Relaxed structures from a DFT study of CF2 adsorbed on Si(111), with one CH3 on each top Si atom

They can include metastable forms and reference structures, such as a clean host or a free molecule. Learned potentials proposed many of the starting structures, and made any amorphous part.

A slab (C10F2H36Si54), relaxed in r2SCAN+rVV10 with the first 27 atoms held:
102
Lattice="11.531 0 0 -5.7655 9.9862 0 0 0 28" pbc="T T F"
H 1.919 1.111 5
H 5.762 1.111 5
H 9.606 1.111 5
H -0.003 4.44 5
H 3.841 4.44 5
H 7.684 4.44 5
H -1.925 7.769 5
H 1.919 7.769 5
H 5.762 7.769 5
Si 1.922 1.11 6.495
Si 5.766 1.11 6.495
Si 9.609 1.11 6.495
Si 0 4.438 6.495
Si 3.844 4.438 6.495
Si 7.687 4.438 6.495
Si -1.922 7.767 6.495
Si 1.922 7.767 6.495
Si 5.766 7.767 6.495
Si 0 0 7.28
Si 3.844 0 7.28
Si 7.687 0 7.28
Si -1.922 3.329 7.28
Si 1.922 3.329 7.28
Si 5.766 3.329 7.28
Si -3.844 6.657 7.28
Si 0 6.657 7.28
Si 3.844 6.657 7.28
Si 0 0 9.628
Si 3.842 0.001 9.628
Si 7.687 0.001 9.629
Si -1.922 3.329 9.629
Si 1.921 3.328 9.628
Si 5.765 3.329 9.629
Si -3.844 6.658 9.629
Si -0.001 6.658 9.628
Si 3.844 6.657 9.629
Si 0 2.219 10.415
Si 3.844 2.22 10.414
Si 7.688 2.219 10.415
Si -1.922 5.548 10.415
Si 1.921 5.547 10.412
Si 5.766 5.548 10.415
Si -3.844 8.876 10.415
Si -0.001 8.877 10.412
Si 3.844 8.877 10.412
Si -0.002 2.216 12.765
Si 3.842 2.218 12.764
Si 7.687 2.218 12.765
Si -1.923 5.547 12.765
Si 1.921 5.542 12.761
Si 5.766 5.547 12.765
Si -3.844 8.876 12.766
Si -0.003 8.878 12.761
Si 3.846 8.877 12.762
Si 1.922 7.764 13.538
Si 1.922 1.109 13.556
Si 5.765 1.11 13.555
Si 9.607 1.108 13.559
Si -0.001 4.436 13.555
Si 3.844 4.437 13.555
Si 7.687 4.437 13.556
Si -1.921 7.766 13.556
Si 5.766 7.766 13.556
C 1.914 7.772 15.445
C 1.926 1.11 15.462
C 5.767 1.115 15.459
C 9.614 1.106 15.464
C 0.002 4.437 15.461
C 3.841 4.443 15.461
C 7.689 4.439 15.462
C -1.914 7.769 15.463
C 5.767 7.769 15.462
H 6.154 2.058 15.847
H 2.827 4.33 15.849
H 4.246 5.38 15.848
H 0.9 7.637 15.825
H 2.295 8.726 15.819
H 2.532 0.291 15.851
H 6.395 0.315 15.854
H 10.225 0.289 15.852
H 0.914 0.997 15.855
H 4.758 0.977 15.853
H 8.608 0.987 15.869
H 2.335 2.045 15.85
H 10.022 2.041 15.853
H 0.607 3.616 15.851
H 4.446 3.626 15.856
H 8.289 3.616 15.854
H -1.01 4.323 15.853
H 6.676 4.33 15.854
H 0.41 5.37 15.851
H 8.101 5.371 15.851
H -1.313 6.945 15.853
H 6.37 6.947 15.854
H 2.539 6.974 15.851
H -2.926 7.661 15.858
H 4.754 7.66 15.855
H -1.499 8.7 15.852
H 6.178 8.702 15.851
C 1.701 9.182 18.294
F 0.465 8.77 18.4
F 2.416 8.205 18.78

A slab (C10F2H36Si54), relaxed in r2SCAN+rVV10 with the first 27 atoms held:
102
Lattice="11.531 0 0 -5.7655 9.9862 0 0 0 28" pbc="T T F"
H 1.919 1.111 5
H 5.762 1.111 5
H 9.606 1.111 5
H -0.003 4.44 5
H 3.841 4.44 5
H 7.684 4.44 5
H -1.925 7.769 5
H 1.919 7.769 5
H 5.762 7.769 5
Si 1.922 1.11 6.495
Si 5.766 1.11 6.495
Si 9.609 1.11 6.495
Si 0 4.438 6.495
Si 3.844 4.438 6.495
Si 7.687 4.438 6.495
Si -1.922 7.767 6.495
Si 1.922 7.767 6.495
Si 5.766 7.767 6.495
Si 0 0 7.28
Si 3.844 0 7.28
Si 7.687 0 7.28
Si -1.922 3.329 7.28
Si 1.922 3.329 7.28
Si 5.766 3.329 7.28
Si -3.844 6.657 7.28
Si 0 6.657 7.28
Si 3.844 6.657 7.28
Si -0.001 0 9.629
Si 3.842 -0.001 9.628
Si 7.687 0 9.629
Si -1.922 3.329 9.629
Si 1.921 3.329 9.629
Si 5.765 3.329 9.629
Si -3.844 6.658 9.629
Si -0.001 6.658 9.628
Si 3.843 6.658 9.629
Si 0 2.219 10.415
Si 3.843 2.218 10.412
Si 7.687 2.219 10.415
Si -1.922 5.548 10.415
Si 1.921 5.549 10.412
Si 5.766 5.548 10.413
Si -3.844 8.876 10.415
Si 0 8.877 10.414
Si 3.844 8.877 10.415
Si -0.001 2.218 12.765
Si 3.842 2.213 12.761
Si 7.687 2.218 12.765
Si -1.922 5.547 12.766
Si 1.919 5.549 12.761
Si 5.767 5.548 12.762
Si -3.846 8.873 12.765
Si -0.001 8.875 12.764
Si 3.843 8.875 12.765
Si 3.844 4.435 13.539
Si 1.921 1.107 13.555
Si 5.766 1.108 13.555
Si 9.609 1.108 13.556
Si 0.001 4.437 13.557
Si 7.687 4.436 13.556
Si -1.922 7.766 13.556
Si 1.921 7.767 13.555
Si 5.763 7.765 13.56
C 3.835 4.439 15.445
C 1.923 1.107 15.461
C 5.762 1.115 15.461
C 9.61 1.11 15.462
C 0.007 4.439 15.464
C 7.689 4.44 15.462
C -1.918 7.767 15.462
C 1.924 7.772 15.459
C 5.77 7.762 15.465
H 4.749 1.002 15.85
H 6.17 2.05 15.848
H 4.459 3.64 15.85
H 2.819 4.302 15.822
H 4.214 5.392 15.824
H 2.309 8.717 15.847
H 2.528 0.287 15.851
H 6.366 0.296 15.856
H 10.21 0.287 15.854
H 0.91 0.992 15.852
H 8.597 1.002 15.853
H 2.33 2.041 15.852
H 10.022 2.042 15.851
H 0.607 3.616 15.854
H 8.291 3.618 15.854
H -1.005 4.332 15.857
H 6.676 4.331 15.855
H 0.422 5.371 15.852
H 8.101 5.373 15.851
H -1.311 6.948 15.852
H 6.382 6.945 15.852
H 2.555 6.974 15.853
H 0.917 7.631 15.855
H 4.763 7.641 15.869
H -2.929 7.654 15.856
H -1.509 8.702 15.851
H 6.175 8.697 15.854
F 2.285 5.446 18.344
C 3.545 5.792 18.307
F 4.181 4.764 18.8

A slab (C10F2H36Si54), relaxed in r2SCAN+rVV10 with the first 27 atoms held:
102
Lattice="11.531 0 0 -5.7655 9.9862 0 0 0 28" pbc="T T F"
H 1.919 1.111 5
H 5.762 1.111 5
H 9.606 1.111 5
H -0.003 4.44 5
H 3.841 4.44 5
H 7.684 4.44 5
H -1.925 7.769 5
H 1.919 7.769 5
H 5.762 7.769 5
Si 1.922 1.11 6.495
Si 5.766 1.11 6.495
Si 9.609 1.11 6.495
Si 0 4.438 6.495
Si 3.844 4.438 6.495
Si 7.687 4.438 6.495
Si -1.922 7.767 6.495
Si 1.922 7.767 6.495
Si 5.766 7.767 6.495
Si 0 0 7.28
Si 3.844 0 7.28
Si 7.687 0 7.28
Si -1.922 3.329 7.28
Si 1.922 3.329 7.28
Si 5.766 3.329 7.28
Si -3.844 6.657 7.28
Si 0 6.657 7.28
Si 3.844 6.657 7.28
Si -0.001 0 9.628
Si 3.843 0 9.629
Si 7.687 0 9.629
Si -1.923 3.329 9.629
Si 1.922 3.329 9.629
Si 5.765 3.329 9.629
Si -3.845 6.659 9.628
Si 0 6.658 9.628
Si 3.844 6.658 9.628
Si 0 2.218 10.413
Si 3.844 2.218 10.415
Si 7.687 2.219 10.415
Si -1.922 5.549 10.412
Si 1.923 5.548 10.412
Si 5.766 5.548 10.414
Si -3.844 8.877 10.415
Si 0 8.877 10.415
Si 3.843 8.876 10.415
Si 0 2.215 12.762
Si 3.843 2.218 12.765
Si 7.687 2.218 12.765
Si -1.926 5.55 12.761
Si 1.924 5.547 12.761
Si 5.766 5.548 12.764
Si -3.845 8.878 12.765
Si 0 8.876 12.765
Si 3.843 8.875 12.765
Si -0.001 4.437 13.539
Si 1.922 1.11 13.56
Si 5.766 1.109 13.556
Si 9.609 1.108 13.556
Si 3.846 4.437 13.554
Si 7.687 4.437 13.555
Si -1.922 7.767 13.555
Si 1.921 7.765 13.556
Si 5.766 7.766 13.556
C 0.008 4.448 15.446
C 1.918 1.11 15.465
C 5.768 1.11 15.462
C 9.612 1.109 15.462
C 3.849 4.434 15.458
C 7.696 4.44 15.461
C -1.922 7.769 15.461
C 1.923 7.762 15.463
C 5.766 7.764 15.462
H 0.642 3.645 15.829
H 4.476 3.63 15.847
H 8.303 3.62 15.849
H 0.396 5.398 15.817
H 8.105 5.375 15.848
H 2.526 0.291 15.855
H 6.37 0.287 15.852
H 10.215 0.286 15.851
H 0.905 0.989 15.853
H 4.755 1.002 15.855
H 8.6 0.999 15.854
H 2.317 2.043 15.866
H 6.181 2.042 15.851
H 10.025 2.041 15.853
H -0.996 4.309 15.851
H 2.842 4.285 15.852
H 6.685 4.326 15.857
H 4.229 5.378 15.853
H -1.317 6.95 15.854
H 2.524 6.938 15.852
H 6.372 6.944 15.851
H 4.754 7.649 15.852
H -2.934 7.655 15.852
H 0.91 7.653 15.855
H -1.515 8.704 15.85
H 2.336 8.693 15.854
H 6.174 8.698 15.853
C 1.336 4.12 18.319
F 1.732 5.366 18.303
F 0.13 4.167 18.814

A slab (C10F2H36Si54), relaxed in r2SCAN+rVV10 with the first 27 atoms held:
102
Lattice="11.531 0 0 -5.7655 9.9862 0 0 0 28" pbc="T T F"
H 1.919 1.111 5
H 5.762 1.111 5
H 9.606 1.111 5
H -0.003 4.44 5
H 3.841 4.44 5
H 7.684 4.44 5
H -1.925 7.769 5
H 1.919 7.769 5
H 5.762 7.769 5
Si 1.922 1.11 6.495
Si 5.766 1.11 6.495
Si 9.609 1.11 6.495
Si 0 4.438 6.495
Si 3.844 4.438 6.495
Si 7.687 4.438 6.495
Si -1.922 7.767 6.495
Si 1.922 7.767 6.495
Si 5.766 7.767 6.495
Si 0 0 7.28
Si 3.844 0 7.28
Si 7.687 0 7.28
Si -1.922 3.329 7.28
Si 1.922 3.329 7.28
Si 5.766 3.329 7.28
Si -3.844 6.657 7.28
Si 0 6.657 7.28
Si 3.844 6.657 7.28
Si -0.001 0.001 9.629
Si 3.842 0 9.628
Si 7.687 0 9.628
Si -1.922 3.33 9.628
Si 1.92 3.33 9.628
Si 5.765 3.329 9.628
Si -3.845 6.658 9.629
Si -0.001 6.657 9.629
Si 3.843 6.658 9.629
Si 0 2.219 10.415
Si 3.843 2.22 10.412
Si 7.688 2.22 10.412
Si -1.923 5.548 10.415
Si 1.922 5.548 10.416
Si 5.765 5.548 10.414
Si -3.844 8.877 10.414
Si 0 8.876 10.412
Si 3.844 8.877 10.415
Si -0.003 2.218 12.765
Si 3.839 2.22 12.76
Si 7.688 2.218 12.76
Si -1.924 5.545 12.766
Si 1.92 5.546 12.766
Si 5.765 5.546 12.764
Si -3.846 8.875 12.764
Si -0.002 8.87 12.761
Si 3.843 8.876 12.765
Si 5.763 1.106 13.538
Si 1.92 1.108 13.555
Si 9.607 1.108 13.559
Si -0.001 4.436 13.557
Si 3.844 4.437 13.555
Si 7.685 4.435 13.558
Si -1.924 7.765 13.555
Si 1.922 7.766 13.556
Si 5.765 7.765 13.555
C 5.78 1.124 15.445
C 1.928 1.111 15.461
C 9.612 1.113 15.464
C -0.002 4.438 15.463
C 3.847 4.435 15.462
C 7.682 4.44 15.464
C -1.919 7.773 15.461
C 1.922 7.772 15.462
C 5.767 7.766 15.461
H 2.541 0.295 15.849
H 6.38 0.301 15.839
H 2.33 2.049 15.848
H 6.22 2.06 15.796
H 4.456 3.617 15.85
H -1.51 8.709 15.846
H 2.329 8.708 15.85
H 10.216 0.292 15.854
H 0.918 0.991 15.856
H 4.773 1.04 15.858
H 8.602 1.006 15.865
H 10.023 2.046 15.852
H 0.606 3.621 15.854
H 8.268 3.612 15.867
H -1.014 4.32 15.854
H 2.836 4.318 15.855
H 6.666 4.349 15.852
H 0.403 5.374 15.852
H 4.254 5.37 15.853
H 8.104 5.369 15.851
H 6.376 6.949 15.851
H -1.312 6.955 15.854
H 2.528 6.954 15.855
H 4.756 7.65 15.854
H -2.93 7.66 15.855
H 0.91 7.657 15.854
H 6.172 8.702 15.851
C 6.733 2.115 18.326
F 5.791 3.02 18.397
F 6.178 1.03 18.796
